Relaxed point defects in KCuTiSe2S (Cmcm)

Each is one defect in a periodic cell, named by the atoms that it adds and removes. Nearby atoms may have rearranged, and its site needn't be the most stable one. Unless it was free, the lattice is the bulk crystal's, which may come from another functional.

One Cu vacancy (Cu9K10S10Se20Ti10), relaxed in r2SCAN:
59
Lattice="0 0 9.6761 -9.2674 -7.2345 0 18.5347 0 0" pbc="T T T"
Ti -5.545 -7.22 0.001
Ti 5.545 -7.22 0.001
Ti 9.267 -7.232 0.003
Ti 7.451 -0.02 0.076
Ti 11.084 -0.02 0.076
Se -1.847 -1.759 0.432
Se 1.847 -1.759 0.432
Se 5.537 -1.768 0.429
Se 12.997 -1.768 0.429
Se 9.267 -1.688 0.549
S -1.835 -6.485 2.419
S 1.835 -6.485 2.419
S -5.57 -6.406 2.419
S 5.57 -6.406 2.419
S 9.267 -6.401 2.419
K -3.684 -3.801 2.419
K 0 -3.832 2.419
K 3.684 -3.801 2.419
K 7.416 -3.725 2.419
K 11.118 -3.725 2.419
Cu 1.847 -0.48 2.419
Cu 5.552 -0.488 2.419
Cu 12.983 -0.488 2.419
Cu 16.688 -0.48 2.419
Se 9.267 -1.688 4.289
Se -1.847 -1.759 4.406
Se 1.847 -1.759 4.406
Se 5.537 -1.768 4.409
Se 12.997 -1.768 4.409
Ti -5.545 -7.22 4.837
Ti 5.545 -7.22 4.837
Ti 9.267 -7.232 4.835
Ti 7.451 -0.02 4.762
Ti 11.084 -0.02 4.762
Se -3.706 -5.472 5.266
Se 0 -5.477 5.272
Se 3.706 -5.472 5.266
Se 7.42 -5.463 5.269
Se 11.115 -5.463 5.269
Cu -3.714 -6.754 7.257
Cu 0 -6.778 7.257
Cu 3.714 -6.754 7.257
Cu -7.425 -6.743 7.257
Cu 7.425 -6.743 7.257
K -1.854 -3.488 7.257
K 1.854 -3.488 7.257
K 5.561 -3.468 7.257
K 12.974 -3.468 7.257
K 9.267 -3.38 7.257
S 0 -0.825 7.257
S 3.697 -0.815 7.257
S 7.407 -0.829 7.257
S 11.128 -0.829 7.257
S 14.837 -0.815 7.257
Se -3.706 -5.472 9.248
Se 0 -5.477 9.242
Se 3.706 -5.472 9.248
Se 7.42 -5.463 9.245
Se 11.115 -5.463 9.245
